Relaxed structures: Fm-3m Cu(111) on R-3c IrF3(0001)

8 cells of Cu(111) on 2 of IrF3(0001), with [10-1] along [1-210]; the film is strained by −3.2% and −3.2% in the plane and +1.9% along its normal. The learned potential PET-MAD placed the film on the substrate, for up to three pairs of terminations. DFT then relaxed up to 6 Å on each side of the interface, with the rest of the substrate held and the rest of the film rigid, and the same atoms of each slab alone.

The interface (Cu48F48Ir16), relaxed in r2SCAN+rVV10:
112
Lattice="4.8882 0 0 0 8.4665 0 0 0 43.2" pbc="T T F"
F 3.887 3.085 6.809
F 3.041 5.854 6.887
Ir 4.754 4.928 7.047
F 1.517 3.816 7.173
F 0.719 6.734 7.228
F 3.094 8.405 7.225
F 0.977 1.347 7.411
Ir 2.38 7.048 8.332
Ir 0.244 2.783 8.356
F 4.108 1.48 9.486
F 1.608 5.569 9.537
F 4.062 7.103 9.46
F 1.685 8.415 9.621
F 1.693 2.677 9.7
F 4.16 4.165 9.661
Ir 4.886 0.01 10.692
Ir 2.465 4.212 10.737
F 0.789 1.455 11.866
F 3.309 2.822 11.866
F 0.789 4.19 11.866
F 3.234 5.688 11.866
F 0.865 7.056 11.866
F 3.234 8.423 11.866
Ir 2.444 1.411 13
Ir 0 5.644 13
F 1.579 0 14.133
F 4.099 1.367 14.133
F 1.655 2.866 14.133
F 4.023 4.233 14.133
F 1.655 5.601 14.133
F 4.099 7.099 14.133
Ir 0 2.822 15.267
Ir 2.444 7.056 15.267
F 3.234 0.044 16.401
F 0.865 1.411 16.401
F 3.234 2.778 16.401
F 0.789 4.277 16.401
F 3.309 5.644 16.401
F 0.789 7.012 16.401
Ir 0 0 17.534
Ir 2.444 4.233 17.534
F 1.598 2.767 18.622
F 4.093 1.444 18.684
F 4.099 4.226 18.663
F 1.65 5.678 18.674
F 4.026 7.111 18.727
F 1.643 8.395 18.686
Ir 2.433 1.385 19.822
Ir 0.001 5.666 19.82
F 0.83 4.157 20.836
F 0.781 1.307 20.943
F 3.21 2.87 20.91
F 3.21 5.699 20.923
F 0.828 7.077 20.999
F 3.261 0.071 21.114
Ir 4.868 2.788 22.031
Ir 2.449 7.045 22.215
F 1.67 2.709 23.029
F 4.056 4.222 23.113
F 1.611 5.544 23.177
F 4.207 1.459 23.382
F 3.961 7.082 23.505
F 1.65 8.249 23.605
Ir 2.4 4.076 24.49
Cu 2.643 1.491 25.144
Cu 0.187 1.381 25.216
Cu 3.952 7.617 25.448
Cu 1.509 7.696 25.61
Cu 0.325 5.334 25.728
Cu 2.758 5.666 26.195
Cu 3.837 3.326 26.299
Cu 1.326 3.187 26.387
Cu 3.814 0.843 27.317
Cu 1.373 0.864 27.414
Cu 0.157 7.123 27.665
Cu 2.608 7.261 27.974
Cu 1.396 5.007 28.122
Cu 3.875 5.003 28.172
Cu 0.133 2.768 28.372
Cu 2.61 2.781 28.353
Cu 0.138 0.335 29.619
Cu 2.591 0.335 29.909
Cu 1.362 6.684 30.096
Cu 3.831 6.685 30.111
Cu 0.167 4.518 30.238
Cu 2.605 4.525 30.221
Cu 1.372 2.353 30.34
Cu 3.819 2.356 30.354
Cu 0.156 1.711 32.295
Cu 2.6 1.711 32.295
Cu 1.378 3.828 32.295
Cu 3.822 3.828 32.295
Cu 0.156 5.944 32.295
Cu 2.6 5.944 32.295
Cu 1.378 8.061 32.295
Cu 3.822 8.061 32.295
Cu 1.375 1.01 34.363
Cu 3.819 1.01 34.363
Cu 0.152 3.127 34.363
Cu 2.597 3.127 34.363
Cu 1.375 5.244 34.363
Cu 3.819 5.244 34.363
Cu 0.152 7.36 34.363
Cu 2.597 7.36 34.363
Cu 0.154 0.304 36.437
Cu 2.598 0.304 36.437
Cu 1.376 2.421 36.437
Cu 3.82 2.421 36.437
Cu 0.154 4.537 36.437
Cu 2.598 4.537 36.437
Cu 1.376 6.654 36.437
Cu 3.82 6.654 36.437

The strained slab of Fm-3m Cu(111) alone (Cu48), relaxed in r2SCAN+rVV10:
48
Lattice="4.8882 0 0 0 8.4665 0 0 0 24" pbc="T T F"
Cu 0.156 1.593 6.742
Cu 2.6 1.593 6.743
Cu 1.378 3.71 6.743
Cu 3.822 3.71 6.743
Cu 0.156 5.826 6.743
Cu 2.6 5.826 6.743
Cu 1.378 7.943 6.743
Cu 3.822 7.943 6.743
Cu 1.377 0.903 8.832
Cu 3.821 0.903 8.832
Cu 0.155 3.02 8.832
Cu 2.599 3.02 8.833
Cu 1.377 5.136 8.832
Cu 3.821 5.136 8.832
Cu 0.155 7.253 8.832
Cu 2.599 7.253 8.832
Cu 0.154 0.234 10.929
Cu 2.598 0.234 10.929
Cu 1.376 2.35 10.93
Cu 3.82 2.35 10.93
Cu 0.154 4.467 10.929
Cu 2.598 4.467 10.93
Cu 1.376 6.584 10.929
Cu 3.82 6.584 10.929
Cu 0.154 1.645 13.035
Cu 2.598 1.645 13.035
Cu 1.376 3.761 13.035
Cu 3.82 3.761 13.035
Cu 0.154 5.878 13.035
Cu 2.598 5.878 13.035
Cu 1.376 7.995 13.035
Cu 3.82 7.995 13.035
Cu 1.373 0.944 15.103
Cu 3.817 0.944 15.103
Cu 0.151 3.061 15.103
Cu 2.595 3.061 15.103
Cu 1.373 5.177 15.103
Cu 3.817 5.177 15.103
Cu 0.151 7.294 15.103
Cu 2.595 7.294 15.103
Cu 0.152 0.237 17.177
Cu 2.596 0.237 17.177
Cu 1.374 2.354 17.177
Cu 3.818 2.354 17.177
Cu 0.152 4.471 17.177
Cu 2.596 4.471 17.177
Cu 1.374 6.587 17.177
Cu 3.818 6.587 17.177

The interface (Cu48F48Ir16), relaxed in r2SCAN+rVV10:
112
Lattice="4.8882 0 0 0 8.4665 0 0 0 43.2" pbc="T T F"
F 0.985 0.244 6.796
F 1.839 3.007 6.924
Ir 0.125 2.086 7.053
F 3.358 0.984 7.164
F 4.171 3.898 7.243
F 1.792 5.57 7.244
F 3.893 6.979 7.429
Ir 2.514 4.221 8.35
Ir 4.642 8.421 8.354
F 3.284 2.744 9.544
F 0.835 4.272 9.473
F 0.78 7.122 9.492
F 3.208 5.597 9.63
F 0.733 1.344 9.66
F 3.212 8.319 9.715
Ir 2.426 1.391 10.748
Ir 0.009 5.655 10.7
F 1.579 0 11.879
F 4.099 1.367 11.879
F 1.655 2.866 11.879
F 4.023 4.233 11.879
F 1.655 5.601 11.879
F 4.099 7.099 11.879
Ir 0 2.822 13.013
Ir 2.444 7.056 13.013
F 3.234 0.044 14.146
F 0.865 1.411 14.146
F 3.234 2.778 14.146
F 0.789 4.277 14.146
F 3.309 5.644 14.146
F 0.789 7.012 14.146
Ir 0 0 15.28
Ir 2.444 4.233 15.28
F 4.099 1.455 16.413
F 1.579 2.822 16.413
F 4.099 4.19 16.413
F 1.655 5.688 16.413
F 4.023 7.056 16.413
F 1.655 8.423 16.413
Ir 2.444 1.411 17.547
Ir 0 5.644 17.547
F 3.284 8.411 18.637
F 0.79 1.408 18.678
F 3.241 2.856 18.685
F 0.868 4.289 18.736
F 3.245 5.573 18.698
F 0.789 7.09 18.694
Ir 0.001 2.852 19.835
Ir 2.447 7.026 19.834
F 4.036 1.356 20.848
F 1.655 0.043 20.915
F 1.675 2.894 20.953
F 4.062 4.264 21.004
F 4.094 6.949 20.955
F 1.634 5.707 21.125
Ir 4.882 8.439 22.03
Ir 2.465 4.231 22.246
F 3.189 8.365 23.038
F 0.812 1.417 23.089
F 3.284 2.74 23.228
F 0.676 7.098 23.335
F 1.008 4.272 23.599
F 3.31 5.427 23.616
Ir 2.405 1.217 24.491
Cu 0.113 7.06 25.242
Cu 2.537 7.133 25.216
Cu 1.3 4.815 25.549
Cu 3.746 4.904 25.59
Cu 0.185 2.528 25.732
Cu 2.626 2.832 26.194
Cu 3.783 0.491 26.335
Cu 1.269 0.429 26.405
Cu 1.327 6.516 27.398
Cu 3.776 6.553 27.412
Cu 0.092 4.336 27.707
Cu 2.547 4.457 27.951
Cu 1.327 2.22 28.15
Cu 3.808 2.217 28.17
Cu 0.094 8.455 28.401
Cu 2.549 8.464 28.38
Cu 0.11 6.02 29.665
Cu 2.551 6.025 29.871
Cu 1.319 3.905 30.111
Cu 3.782 3.905 30.119
Cu 2.554 1.746 30.24
Cu 0.115 1.741 30.254
Cu 1.328 8.038 30.371
Cu 3.772 8.039 30.372
Cu 1.333 1.047 32.313
Cu 3.777 1.047 32.313
Cu 0.111 3.163 32.313
Cu 2.555 3.163 32.313
Cu 1.333 5.28 32.313
Cu 3.777 5.28 32.313
Cu 0.111 7.397 32.313
Cu 2.555 7.397 32.313
Cu 0.107 0.346 34.381
Cu 2.552 0.346 34.381
Cu 1.329 2.463 34.381
Cu 3.774 2.463 34.381
Cu 0.107 4.58 34.381
Cu 2.552 4.58 34.381
Cu 1.329 6.696 34.381
Cu 3.774 6.696 34.381
Cu 0.109 1.756 36.456
Cu 2.553 1.756 36.456
Cu 1.331 3.873 36.456
Cu 3.775 3.873 36.456
Cu 0.109 5.989 36.456
Cu 2.553 5.989 36.456
Cu 1.331 8.106 36.456
Cu 3.775 8.106 36.456
